Relaxed point defects in Sr3Sc2O5Te (P4/mmm)

Each is one defect in a periodic cell, named by the atoms that it adds and removes. Nearby atoms may have rearranged, and its site needn't be the most stable one. Unless it was free, the lattice is the bulk crystal's, which may come from another functional.

Sc in place of one Te atom (O40Sc17Sr24Te7, charge +3), loosely relaxed in r2SCAN+rVV10:
88
Lattice="-8.2387 -8.2387 0 8.2387 -8.2387 0 0 -8.2387 11.0945" pbc="T T T"
Sr -2.07 -14.393 0.034
O -0.176 -12.538 0.021
O 4.416 -8.118 0.021
Sr -2.075 -10.297 0.062
O -0.183 -8.073 0.066
Sr 2.011 -6.171 0.072
Sr 1.993 -10.24 0.191
Sc -0.037 -16.458 1.87
Sc -4.079 -12.385 1.915
Sc 4.151 -12.394 1.918
O -6.18 -8.224 1.946
Sc -4.088 -8.202 1.894
Sc -0.042 -4.143 1.897
Sc -0.032 -12.387 1.961
Sc -0.048 -8.196 2.024
Sc 4.165 -8.213 1.956
O 2.063 -4.181 2.023
O -0.028 -2.066 2.011
O 2.061 -12.332 2.062
O -4.049 -10.294 2.06
O 0.004 -10.295 2.137
O 4.091 -10.306 2.073
O 2.065 -8.234 2.095
O -0.021 -14.429 2.294
O -2.057 -12.351 2.298
O -4.107 -6.186 2.301
O 4.125 -6.177 2.257
O -2.059 -4.144 2.294
O -2.079 -8.236 2.405
O 6.19 -8.228 2.369
O 0.009 -6.157 2.381
Sr -6.116 -10.365 3.31
Sr 2.074 -14.334 3.542
Sr 2.075 -10.31 3.64
Sr 6.087 -10.335 3.56
Sr -2.095 -14.379 3.69
Sr -2.07 -10.324 3.679
Sr -2.08 -6.153 3.703
Sr 2.096 -6.165 3.661
Te 0.101 -19.897 5.545
Sc 0.472 -16.939 5.543
Te 3.382 -16.584 5.537
Te -3.975 -16.527 5.543
Te 0.054 -12.519 5.544
Te 4.124 -12.371 5.548
Te -4.176 -12.301 5.538
Te -0.001 -8.222 5.536
Sr -6.157 -14.406 7.415
Sr -2.087 -14.389 7.392
Sr 6.159 -14.39 7.376
Sr -2.069 -10.337 7.4
Sr 2.063 -10.303 7.438
Sr -2.141 -18.558 7.523
Sr 2.086 -14.336 7.55
Sr 2.136 -18.611 7.77
O 6.154 -16.482 8.638
O -0.005 -22.637 8.704
O -2.056 -20.609 8.781
O -2.045 -16.464 8.764
O -4.121 -14.422 8.784
O -0.009 -14.43 8.791
O 4.144 -14.418 8.816
O -2.057 -12.367 8.786
O -0.005 -10.297 8.948
O 2.063 -20.67 9.048
O -4.154 -18.533 8.984
O 4.195 -18.544 9.04
O -6.188 -16.469 9.001
O 2.062 -12.324 9.017
O -0.012 -18.543 9.077
O 2.076 -16.467 9.122
Sc -4.086 -16.447 9.121
Sc -0.032 -12.386 9.121
Sc -0.06 -8.196 9.068
Sc -0.037 -20.623 9.185
Sc -0.02 -16.462 9.204
Sc 4.163 -16.445 9.192
Sc -4.078 -12.398 9.165
Sc 4.152 -12.381 9.15
Sr 2.034 -10.267 10.887
O 7.957 -16.332 11.017
Sr -6.169 -14.4 11.015
Sr -2.053 -14.418 11.035
Sr -2.063 -10.265 11.019
O -3.903 -20.712 11.08
O -3.871 -16.336 11.06
O -3.93 -12.584 11.089
O -0.159 -12.562 11.061

Sc in place of one Te atom (O40Sc17Sr24Te7, charge +5), loosely relaxed in r2SCAN+rVV10:
88
Lattice="-8.2387 -8.2387 0 8.2387 -8.2387 0 0 -8.2387 11.0945" pbc="T T T"
O 4.321 -8.331 0.003
Sr 2.278 -6.191 0.015
Sr 2.008 -14.523 0.076
O 0.254 -12.469 0.081
O 3.533 -12.272 0.137
O -0.289 -8.036 0.052
Sr -2.167 -6.143 0.056
Sr -2.047 -10.434 0.166
Sr 1.968 -10.279 0.265
Sc 0.014 -4.295 1.748
Sc -4.025 -8.306 1.827
Sc 0.021 -16.582 1.876
Sc -4.061 -12.445 1.907
O -6.118 -8.347 1.894
Sc 4.159 -8.322 1.945
O 0.019 -2.218 1.935
Sc 0.06 -12.447 2.043
Sc 4.022 -12.402 2.027
O -4.006 -10.369 2.046
Sc -0.043 -8.214 2.014
O 2.08 -4.258 2.04
O -2.091 -4.218 1.997
O 2.06 -8.271 2.089
O 4.163 -6.259 2.108
O -4.145 -6.249 2.087
O 0.067 -14.534 2.246
O -2.009 -12.417 2.168
O 0.03 -10.324 2.167
O 6.215 -8.354 2.227
O 4.047 -10.347 2.298
O -2.053 -8.292 2.388
O -0.023 -6.192 2.527
O 2.038 -12.415 2.575
Sr -6.056 -10.407 3.323
Sr -2.058 -14.489 3.525
Sr 6.165 -10.43 3.493
Sr 2.136 -6.275 3.617
Sr 2.111 -14.587 3.658
Sr -2.062 -10.361 3.701
Sr -2.147 -6.259 3.685
Sr 2.052 -10.296 3.755
Te 0.239 -17.218 5.215
Te -4.497 -12.28 5.357
Te 4.28 -12.375 5.531
Te -4.094 -8.291 5.55
Te -3.836 -16.38 5.596
Te -0.155 -12.669 5.595
Te 0.102 -8.252 5.611
Sc -1.014 -15.512 6.766
Sr -2.039 -18.697 7.436
Sr 2.269 -14.452 7.389
Sr 6.209 -14.535 7.449
Sr -2.771 -13.734 7.426
Sr 2.115 -10.372 7.448
Sr -2.075 -10.291 7.449
Sr 2.113 -18.497 7.485
Sr -6.186 -14.513 7.479
O -0.076 -14.574 8.237
O -1.942 -16.367 8.293
O 2.001 -20.601 8.623
O -4.031 -18.571 8.848
O 6.214 -16.567 8.848
O 2.093 -12.453 8.848
O 0.049 -22.705 8.857
O -1.968 -20.686 8.854
O 4.098 -18.557 8.879
O 4.207 -14.474 8.929
O -0.03 -18.528 9.012
O -6.092 -16.597 9.018
O 2.04 -16.405 9.049
O 0.044 -10.43 9
Sc -4.024 -16.512 9.08
O -4.236 -14.391 9.11
Sc 0.009 -12.5 9.058
Sc 4.202 -12.415 9.104
Sc 0.043 -8.305 9.111
Sc 0.055 -20.644 9.25
Sc 4.146 -16.527 9.165
O -2.156 -12.318 9.17
Sc 0.032 -16.517 9.276
Sc -4.34 -12.267 9.375
O 0.101 -13.007 10.942
O -3.62 -16.593 10.987
O 8.062 -16.425 11.041
Sr 6.201 -14.564 11.047
O 4.172 -12.398 11.045
Sr 2.168 -10.389 10.956
Sr -1.979 -10.225 11.005

Sc in place of one Te atom (O40Sc17Sr24Te7, charge -1, atomic moments summing to 1.1 μB), loosely relaxed in r2SCAN+rVV10:
88
Lattice="-8.2387 -8.2387 0 8.2387 -8.2387 0 0 -8.2387 11.0945" pbc="T T T"
Sr 2.02 -14.461 0.025
O 0.177 -8.52 0.024
O -4.352 -8.035 0.007
O 0.014 -3.78 0.014
Sr -1.923 -1.976 0.017
Sr -6.191 -10.249 0.086
O -0.014 -14.384 1.838
O 6.138 -8.237 1.826
Sc -4.119 -12.383 1.933
Sc 4.116 -12.392 1.936
Sc 0.008 -12.308 1.91
Sc -4.137 -8.219 1.946
Sc 4.082 -8.224 1.91
Sc -0.002 -16.475 2.002
Sc 0.041 -8.278 1.96
Sc 0.005 -4.095 1.951
O -4.127 -10.302 2.089
O 4.103 -10.308 2.077
O -2.05 -8.251 2.07
O 0.021 -6.184 2.059
O 2.058 -12.371 2.207
O -2.056 -12.34 2.181
O -6.165 -8.243 2.187
O -2.057 -4.147 2.186
O 2.062 -4.114 2.202
O 2.065 -8.246 2.341
O -4.091 -6.19 2.326
O 4.103 -6.188 2.303
O -0.01 -2.065 2.296
O 0.002 -10.299 2.4
Sr -2.053 -14.411 3.572
Sr 2.055 -14.425 3.645
Sr 6.132 -10.311 3.603
Sr -6.155 -10.299 3.666
Sr -2.085 -10.298 3.657
Sr 2.091 -10.319 3.686
Sr -2.031 -6.193 3.655
Sr 2.059 -6.171 3.684
Te -0.019 -20.527 5.538
Te -3.898 -16.468 5.543
Sc -0.166 -16.53 5.533
Te 4.095 -16.475 5.548
Te -0.02 -12.528 5.54
Te -4.108 -12.355 5.542
Te 4.133 -12.362 5.539
Te 0.014 -8.245 5.544
Sr 2.091 -18.536 7.419
Sr -6.18 -14.403 7.401
Sr 2.053 -14.429 7.443
Sr 6.208 -14.428 7.432
Sr -2.082 -10.301 7.43
Sr 2.086 -10.322 7.4
Sr -2.107 -18.553 7.475
Sr -2.049 -14.408 7.51
O -6.175 -16.481 8.738
O 0.001 -10.3 8.702
O -0.01 -18.546 8.773
O -4.133 -14.424 8.778
O 4.142 -14.426 8.764
O -2.058 -20.626 8.902
O 2.063 -20.593 8.887
O 2.074 -16.485 8.894
O 2.056 -12.37 8.881
O -2.055 -12.34 8.902
O 0.02 -22.658 9.04
O -4.137 -18.545 9.002
O 4.114 -18.542 9.001
O 6.19 -16.485 9.001
Sc 0.006 -20.566 9.14
Sc 0.002 -16.478 9.075
Sc 4.105 -16.457 9.132
Sc 0.04 -8.276 9.12
Sc -4.154 -16.462 9.165
O -0.007 -14.383 9.23
Sc -4.117 -12.384 9.156
Sc 4.115 -12.389 9.15
Sc 0.008 -12.312 9.174
O -2.094 -16.472 9.265
Sr 2.055 -18.484 11.002
O 0.012 -20.235 11.073
Sr -1.927 -18.447 11.066
O 3.88 -16.274 11.071
Sr -2.084 -14.468 11.092
Sr 2.018 -14.451 11.054
Sr 6.154 -14.459 11.087
O -4.123 -12.633 11.093
O 4.104 -12.624 11.089
O 0.175 -8.521 11.056

Sc in place of one Te atom (O40Sc17Sr24Te7, charge -3, atomic moments summing to 1.8 μB), relaxed in r2SCAN+rVV10:
88
Lattice="-8.2387 -8.2387 0 8.2387 -8.2387 0 0 -8.2387 11.0945" pbc="T T T"
O 0.249 -8.475 0.024
O -4.433 -8.078 0.004
Sr 6.136 -6.227 0.043
O 0.256 -3.836 0
Sr 1.964 -14.499 0.07
Sr -6.142 -10.226 0.126
Sr -1.805 -1.992 0.058
O 6.134 -8.243 1.73
O -0.043 -14.379 1.81
Sc -4.174 -12.36 1.927
Sc 4.085 -12.391 1.924
Sc 0.05 -12.331 1.917
Sc 0.068 -8.28 1.949
Sc -4.137 -8.224 1.938
Sc 4.084 -8.239 1.915
Sc 0.048 -4.104 1.936
O -2.068 -12.313 2.006
O -2.039 -8.254 2.035
O -2.051 -4.168 2.008
Sc -0.022 -16.459 2.065
O -4.164 -10.29 2.134
O 4.084 -10.318 2.099
O 0.048 -6.191 2.068
O -6.167 -8.224 2.207
O 4.104 -6.179 2.247
O -0.034 -2.078 2.183
O -4.081 -6.195 2.298
O 2.058 -12.403 2.364
O 0.006 -10.308 2.355
O 2.073 -8.253 2.39
O 2.055 -4.091 2.376
Sr -2.075 -14.353 3.564
Sr -2.087 -10.312 3.621
Sr 6.168 -10.338 3.62
Sr -2.016 -6.183 3.616
Sr 2.078 -14.477 3.714
Sr 2.097 -10.328 3.714
Sr -6.243 -10.22 3.73
Sr 2.079 -6.179 3.709
Te -3.875 -16.477 5.54
Te -0.036 -12.534 5.54
Te 4.161 -12.385 5.54
Te -4.096 -12.323 5.542
Te -4.006 -8.251 5.544
Te 0.02 -8.283 5.538
Te -0.025 -4.147 5.54
Sc -0.417 -16.265 5.55
Sr 2.006 -18.467 7.353
Sr 2.081 -14.473 7.373
Sr -6.156 -14.421 7.372
Sr 2.098 -10.327 7.367
Sr -2.064 -18.581 7.459
Sr -2.07 -14.352 7.519
Sr 6.223 -14.422 7.47
Sr -2.087 -10.314 7.464
O 2.057 -20.573 8.709
O -6.164 -16.494 8.698
O 2.059 -12.396 8.724
O 0.005 -10.307 8.722
O -4.134 -14.422 8.824
O 4.16 -14.43 8.804
O -0.028 -18.557 8.905
O 2.076 -16.468 8.868
O 0.05 -22.671 9.007
O -4.148 -18.553 8.969
O 4.08 -18.534 8.973
Sc -0.017 -16.461 9.009
O 6.199 -16.494 9.04
O -2.049 -20.644 9.079
Sc 0.052 -20.584 9.148
Sc 4.101 -16.464 9.148
O -2.067 -12.317 9.075
Sc 0.067 -8.28 9.133
Sc -4.148 -16.478 9.169
Sc -4.171 -12.368 9.161
Sc 4.088 -12.384 9.16
Sc 0.052 -12.328 9.165
O -0.034 -14.376 9.277
O -2.1 -16.479 9.359
Sr -1.79 -18.465 11.024
Sr 2.096 -18.464 10.953
Sr -2.08 -14.472 11.046
Sr 1.964 -14.491 11.013
O 3.829 -20.813 11.089
O 0.261 -20.318 11.084
O 3.804 -16.312 11.08
O 3.825 -12.546 11.09
O 0.248 -8.479 11.06

Sc in place of one Te atom (O40Sc17Sr24Te7, charge +2, atomic moments summing to 0.8 μB), relaxed in r2SCAN+rVV10:
88
Lattice="-8.2387 -8.2387 0 8.2387 -8.2387 0 0 -8.2387 11.0945" pbc="T T T"
Sr -2.109 -10.298 0.022
O 0.269 -8.375 0.029
O -3.774 -4.245 0
Sr 2.057 -10.285 0.108
Sr 1.994 -6.204 0.059
Sc 0.032 -16.507 1.911
Sc -4.06 -12.402 1.903
Sc 4.158 -12.371 1.923
Sc -0.041 -12.327 1.928
Sc -4.174 -8.216 1.931
Sc 4.081 -8.215 1.938
Sc -0.045 -4.077 1.932
O 0.006 -14.412 2.023
O 2.061 -12.317 1.999
Sc 0.011 -8.254 1.977
O 6.174 -8.245 2.016
O 2.069 -4.162 1.967
O -4.076 -10.308 2.056
O 4.094 -10.296 2.095
O -2.083 -8.231 2.087
O -0.012 -6.161 2.111
O -4.116 -6.175 2.249
O -2.053 -12.364 2.346
O -0.004 -10.294 2.314
O 4.118 -6.184 2.256
O -2.061 -4.117 2.348
O 0.002 -2.05 2.335
O -6.197 -8.244 2.418
O 2.048 -8.229 2.371
Sr 2.063 -14.288 3.546
Sr -6.066 -10.464 3.494
Sr -2.047 -14.439 3.631
Sr 6.111 -10.289 3.612
Sr -2.087 -10.297 3.667
Sr 2.074 -10.314 3.69
Sr -2.073 -6.173 3.653
Sr 2.057 -6.145 3.67
Sc 0.586 -16.741 5.519
Te -4.012 -16.485 5.538
Te 3.666 -16.509 5.544
Te 0.033 -12.501 5.532
Te -4.1 -12.367 5.541
Te 4.134 -12.385 5.544
Te -0.088 -8.183 5.54
Te 0.066 -20.26 5.552
Sr -2.036 -14.451 7.447
Sr -6.183 -14.388 7.409
Sr 6.162 -14.413 7.429
Sr -2.092 -10.298 7.41
Sr 2.073 -10.313 7.389
Sr -2.112 -18.515 7.474
Sr 2.05 -14.297 7.528
Sr 2.166 -18.698 7.596
O -2.062 -20.6 8.735
O -6.193 -16.467 8.721
O 2.042 -16.487 8.662
O -2.053 -12.363 8.731
O 0.008 -18.539 8.795
O -4.12 -14.426 8.814
O 4.117 -14.414 8.837
O -0.01 -10.291 8.752
O -0.015 -22.646 8.968
O -4.148 -18.532 8.983
O 4.159 -18.549 9.026
O 6.151 -16.47 9.002
O 2.069 -20.648 9.111
Sc -4.157 -16.455 9.144
O -2.067 -16.482 9.093
O 0.006 -14.406 9.074
Sc 4.154 -12.369 9.147
O 2.056 -12.31 9.077
Sc 0.006 -8.256 9.102
Sc -0.046 -20.564 9.151
Sc 0.031 -16.506 9.161
Sc 4.06 -16.452 9.153
Sc -4.059 -12.409 9.17
Sc -0.044 -12.322 9.154
Sr 6.12 -18.535 11.048
Sr -6.24 -14.447 11.012
Sr 2.061 -10.294 10.965
Sr -2.015 -22.627 11.076
O -3.78 -20.708 11.074
O -0.294 -20.425 11.087
O -7.975 -16.63 11.053
O -4.435 -16.366 11.088
O 3.784 -16.377 11.091
Sr -2.017 -14.412 11.093
O -0.281 -12.149 11.092

Sc in place of one Te atom (O40Sc17Sr24Te7, charge +4, atomic moments summing to 0.7 μB), loosely relaxed in r2SCAN+rVV10:
88
Lattice="-8.2387 -8.2387 0 8.2387 -8.2387 0 0 -8.2387 11.0945" pbc="T T T"
O 4.352 -8.346 0.007
Sr 6.196 -6.33 -0.001
O 0.224 -12.499 0.08
O 3.543 -12.276 0.1
O -0.338 -8.063 0.073
Sr -6.226 -6.298 0.068
Sr -2.034 -10.382 0.175
Sr 1.968 -10.29 0.259
Sc 0.009 -4.306 1.739
Sc -4.029 -8.299 1.838
Sc 0.018 -16.586 1.894
Sc -4.04 -12.454 1.919
O -6.119 -8.348 1.873
Sc 4.159 -8.328 1.948
O 0.01 -2.229 1.87
Sc 0.051 -12.455 2.049
Sc 4.022 -12.409 1.993
O -4.002 -10.372 2.04
Sc -0.047 -8.213 2.022
O 2.088 -4.273 2.006
O -2.095 -4.223 1.989
O 2.058 -8.276 2.071
O 4.183 -6.268 2.129
O -4.156 -6.248 2.093
O -2.005 -12.431 2.237
O 0.026 -10.328 2.161
O 6.21 -8.361 2.231
O 0.059 -14.537 2.268
O 4.04 -10.357 2.285
O -2.059 -8.3 2.402
O 2.039 -12.418 2.546
O -0.022 -6.194 2.542
Sr -6.074 -10.413 3.287
Sr 6.149 -10.445 3.489
Sr -2.041 -14.521 3.603
Sr 2.14 -6.292 3.606
Sr 2.105 -14.58 3.671
Sr -2.057 -10.361 3.714
Sr -2.154 -6.251 3.673
Sr 2.054 -10.311 3.764
Te 0.212 -17.173 5.104
Te -4.518 -12.266 5.333
Te -3.927 -16.435 5.608
Te -0.085 -12.597 5.619
Te 4.298 -12.382 5.553
Te -4.098 -8.299 5.555
Te 0.083 -8.239 5.609
Sc -0.907 -15.549 6.878
Sr -2.777 -13.749 7.328
Sr -2.029 -18.654 7.439
Sr 6.205 -14.537 7.442
Sr 2.267 -14.444 7.421
Sr 2.114 -10.371 7.446
Sr -2.07 -10.297 7.448
Sr 2.064 -18.456 7.459
Sr -6.193 -14.516 7.467
O -1.977 -16.347 8.401
O -0.038 -14.525 8.366
O 1.987 -20.587 8.587
O 0.047 -22.704 8.838
O -1.959 -20.676 8.796
O 4.083 -18.552 8.832
O 6.214 -16.572 8.839
O -4.031 -18.57 8.866
O 4.21 -14.475 8.935
O 2.113 -12.437 8.895
O -0.031 -18.539 9.043
O -6.104 -16.594 9.02
O 0.042 -10.416 9.018
Sc -4.021 -16.498 9.072
O 2.058 -16.411 9.101
O -4.245 -14.386 9.077
Sc 0.002 -12.5 9.057
Sc 4.227 -12.407 9.108
O -2.16 -12.32 9.132
Sc 0.038 -8.299 9.118
Sc 0.051 -20.649 9.24
Sc 4.153 -16.536 9.17
Sc 0.041 -16.521 9.288
Sc -4.337 -12.27 9.321
O 0.076 -13.019 10.945
Sr 2.187 -10.366 10.939
O -3.662 -16.58 10.996
O 8.056 -16.391 11.049
Sr -1.953 -10.232 11.007
O -3.986 -20.668 11.053
Sr -2.163 -14.392 11.054
Sr 2.282 -14.403 11.088

Sc in place of one Te atom (O40Sc17Sr24Te7, charge -2, atomic moments summing to 1.4 μB), relaxed in r2SCAN+rVV10:
88
Lattice="-8.2387 -8.2387 0 8.2387 -8.2387 0 0 -8.2387 11.0945" pbc="T T T"
O 0.262 -8.477 0.027
O -4.448 -8.057 0.009
Sr 6.112 -6.216 0.039
Sr -1.825 -1.993 0.009
Sr 1.962 -14.477 0.058
Sr -6.134 -10.237 0.104
O 6.134 -8.255 1.708
O -0.027 -14.39 1.879
Sc -4.155 -12.37 1.931
Sc 4.075 -12.4 1.923
Sc 0.046 -12.328 1.925
Sc -4.14 -8.217 1.939
Sc 4.081 -8.229 1.907
Sc 0.045 -4.1 1.936
Sc -0.022 -16.478 2.018
O -2.059 -12.319 2.029
Sc 0.07 -8.267 1.954
O -2.04 -8.244 2.03
O -2.058 -4.163 2.02
O -4.143 -10.292 2.11
O 4.067 -10.317 2.075
O 0.048 -6.181 2.084
O -6.172 -8.235 2.232
O -0.025 -2.075 2.221
O 0.005 -10.301 2.347
O -4.096 -6.194 2.315
O 4.127 -6.18 2.272
O 2.064 -4.096 2.35
O 2.055 -12.405 2.356
O 2.075 -8.24 2.398
Sr -2.045 -14.369 3.59
Sr 6.119 -10.352 3.57
Sr -2.078 -10.303 3.632
Sr -2.022 -6.178 3.623
Sr 2.046 -14.483 3.716
Sr 2.091 -10.321 3.719
Sr -6.184 -10.24 3.71
Sr 2.088 -6.166 3.714
Te -0.027 -20.52 5.541
Te -3.868 -16.482 5.542
Sc -0.462 -16.514 5.548
Te -0.016 -12.443 5.544
Te 4.151 -12.389 5.543
Te -4.088 -12.33 5.543
Te -4.008 -8.241 5.545
Te 0.029 -8.224 5.542
Sr 2.059 -18.482 7.374
Sr 2.049 -14.48 7.367
Sr -6.148 -14.407 7.368
Sr 2.094 -10.318 7.367
Sr -2.114 -18.59 7.508
Sr -2.041 -14.37 7.491
Sr 6.217 -14.416 7.464
Sr -2.079 -10.302 7.455
O 2.065 -20.576 8.732
O -6.163 -16.479 8.694
O 2.057 -12.402 8.73
O 0.004 -10.3 8.739
O 2.069 -16.476 8.847
O -4.11 -14.422 8.804
O 4.142 -14.43 8.777
O -0.023 -18.552 8.857
O 0.049 -22.658 8.995
O -4.166 -18.553 8.995
O 4.098 -18.534 8.99
O 6.197 -16.483 9.05
O -2.056 -20.637 9.062
Sc 0.048 -20.577 9.146
Sc -0.017 -16.478 9.065
Sc 4.098 -16.456 9.146
O -2.058 -12.323 9.054
Sc 0.067 -8.265 9.127
Sc -4.153 -16.469 9.177
O -0.021 -14.39 9.2
Sc -4.153 -12.375 9.155
Sc 4.08 -12.394 9.16
Sc 0.048 -12.326 9.154
O -2.1 -16.491 9.382
Sr 2.111 -18.48 10.982
Sr -2.11 -14.452 11.047
Sr 1.965 -14.464 11.022
O 3.859 -20.836 11.085
O 0.239 -20.324 11.084
Sr -1.819 -18.468 11.073
O 3.796 -16.284 11.075
O 3.861 -12.581 11.092
O 0.237 -12.094 11.092
O 0.258 -8.474 11.056

Sc in place of one Te atom (O40Sc17Sr24Te7, charge -4, atomic moments summing to 2.2 μB), relaxed in r2SCAN+rVV10:
88
Lattice="-8.2387 -8.2387 0 8.2387 -8.2387 0 0 -8.2387 11.0945" pbc="T T T"
Sr -1.934 -14.534 0.014
O 0.226 -8.447 0.024
O -4.47 -8.186 0.007
O 0.254 -3.861 0
Sr 1.997 -14.51 0.092
Sr -1.775 -2.018 0.066
Sr -6.163 -10.228 0.156
O 6.138 -8.243 1.709
O -0.032 -14.38 1.797
Sc 4.073 -12.373 1.918
Sc -4.169 -12.346 1.911
Sc 0.047 -12.327 1.931
Sc 4.094 -8.259 1.916
Sc -4.139 -8.233 1.94
Sc 0.06 -4.112 1.94
O -2.076 -12.295 1.972
Sc 0.081 -8.284 1.955
O -2.038 -8.242 2.032
O -2.055 -4.167 1.992
Sc -0.02 -16.466 2.101
O 0.031 -6.195 2.058
O 4.081 -6.174 2.149
O -4.162 -10.284 2.204
O 4.101 -10.319 2.194
O -6.171 -8.221 2.216
O -4.103 -6.187 2.236
O -0.023 -2.085 2.152
O 0.002 -10.302 2.347
O 2.051 -12.389 2.386
O 2.076 -8.25 2.409
O 2.054 -4.101 2.399
Sr -2.072 -14.351 3.551
Sr 6.178 -10.351 3.635
Sr -2.081 -10.314 3.639
Sr -2.04 -6.188 3.611
Sr 2.046 -14.464 3.729
Sr 2.091 -10.325 3.733
Sr 2.096 -6.178 3.71
Sr -6.238 -10.232 3.751
Te -3.874 -16.455 5.539
Sc -0.37 -16.329 5.534
Te -0.069 -12.419 5.543
Te 4.16 -12.392 5.546
Te -4.105 -12.347 5.538
Te -4.007 -8.224 5.549
Te 0.025 -8.238 5.544
Te -0.051 -4.197 5.539
Sr 2.003 -18.481 7.329
Sr 2.098 -10.313 7.348
Sr -2.058 -18.587 7.449
Sr 2.051 -14.466 7.365
Sr -6.146 -14.418 7.37
Sr -2.079 -10.324 7.443
Sr 6.188 -14.427 7.483
Sr -2.06 -14.349 7.521
O 2.05 -20.583 8.695
O -6.164 -16.486 8.689
O 2.059 -12.377 8.69
O 0.004 -10.302 8.733
O -0.022 -18.564 8.93
O -4.133 -18.541 8.89
O 4.081 -18.542 8.888
O 2.075 -16.477 8.854
O -4.151 -14.414 8.879
O 4.132 -14.428 8.91
O 0.022 -22.673 9.02
Sc -0.01 -16.468 8.981
O 6.196 -16.489 9.04
O -2.059 -20.641 9.081
Sc 0.051 -20.592 9.143
Sc 4.098 -16.491 9.147
O -2.067 -12.31 9.121
Sc 0.074 -8.284 9.125
Sc -4.137 -16.481 9.17
Sc -4.164 -12.365 9.174
Sc 4.075 -12.357 9.165
Sc 0.061 -12.325 9.153
O 0 -14.379 9.278
O -2.093 -16.468 9.385
Sr 2.074 -18.489 10.918
Sr -1.775 -18.486 11.024
Sr 2.039 -14.503 10.994
O 3.712 -20.648 11.093
O 0.243 -20.339 11.084
O 3.767 -16.464 11.079
Sr -1.894 -14.522 11.077
O 3.713 -12.359 11.085
O 0.218 -8.447 11.056

Sc in place of one Sr atom (O40Sc17Sr23Te8, charge +1), relaxed in r2SCAN+rVV10:
88
Lattice="-8.2387 -8.2387 0 8.2387 -8.2387 0 0 -8.2387 11.0945" pbc="T T T"
O 0.169 -16.314 0.014
O 0.169 -12.52 0.015
O 3.956 -12.518 0.014
O -4.283 -8.078 0.013
Sc -4.127 -12.365 1.947
Sc 0.006 -8.233 1.948
Sc 4.112 -8.234 1.948
Sc 0.006 -4.127 1.948
Sc 0.022 -16.457 1.964
Sc 0.023 -12.383 1.966
Sc 4.094 -12.384 1.966
Sc -4.143 -8.217 1.964
O -2.034 -12.395 2.129
O -4.153 -10.273 2.134
O 0.036 -10.325 2.13
O 4.086 -10.327 2.132
O -2.085 -8.204 2.129
O 6.204 -8.203 2.13
O -2.086 -4.156 2.129
O 0.035 -2.036 2.132
O 2.06 -8.244 2.198
O -0.004 -6.18 2.202
O 4.125 -6.18 2.194
O 2.06 -4.116 2.195
O 0.161 -14.42 2.472
O 2.06 -12.522 2.476
O -6.18 -8.079 2.473
O -4.281 -6.181 2.474
Sc 2.059 -14.421 3.353
Sr -2.059 -10.3 3.633
Sr 6.18 -10.299 3.633
Sr -2.05 -14.419 3.7
Sr -6.18 -10.288 3.698
Sr 2.06 -10.311 3.697
Sr -2.072 -6.181 3.7
Sr 2.06 -6.18 3.663
Te -4.095 -12.343 5.503
Te 8.214 -12.342 5.505
Te -0.024 -8.259 5.5
Te 4.145 -8.26 5.504
Te 0.007 -16.463 5.552
Te 4.112 -16.462 5.555
Te 0.005 -12.375 5.554
Te 4.11 -12.377 5.554
Sr -6.181 -14.419 7.299
Sr 2.057 -14.419 7.326
Sr 2.059 -18.551 7.389
Sr -2.059 -18.537 7.416
Sr -2.072 -14.418 7.384
Sr 6.19 -14.417 7.386
Sr -2.061 -10.298 7.416
Sr 2.059 -10.286 7.389
O 0.017 -22.656 8.79
O 2.058 -20.619 8.79
O -6.181 -16.457 8.792
O -4.14 -14.417 8.788
O 2.058 -16.489 8.875
O -0.014 -14.416 8.873
O 4.13 -14.416 8.877
O 2.058 -12.345 8.88
O -2.05 -20.596 8.965
O -4.12 -18.523 8.96
O -0.002 -18.548 8.962
O 4.119 -18.549 8.96
O -2.072 -16.476 8.965
O 6.188 -16.475 8.964
O -2.073 -12.357 8.964
O -0.003 -10.286 8.961
Sc 0.022 -20.619 9.142
Sc -4.143 -16.453 9.139
Sc 0.005 -16.47 9.097
Sc 4.111 -16.471 9.097
Sc -4.144 -12.382 9.139
Sc 0.004 -12.362 9.097
Sc 4.112 -12.361 9.096
Sc 0.02 -8.216 9.141
Sr -6.182 -14.42 10.852
Sr -2.067 -18.542 11.011
Sr 2.056 -18.402 11.017
Sr -1.922 -14.42 11.015
Sr 2.058 -14.419 11.045
Sr 6.037 -14.419 11.014
Sr 2.055 -10.437 11.017
Sr -2.07 -10.306 11.011
O 0.055 -16.421 11.074
O 4.064 -16.428 11.074
O 0.051 -12.413 11.074
O 4.068 -12.405 11.073
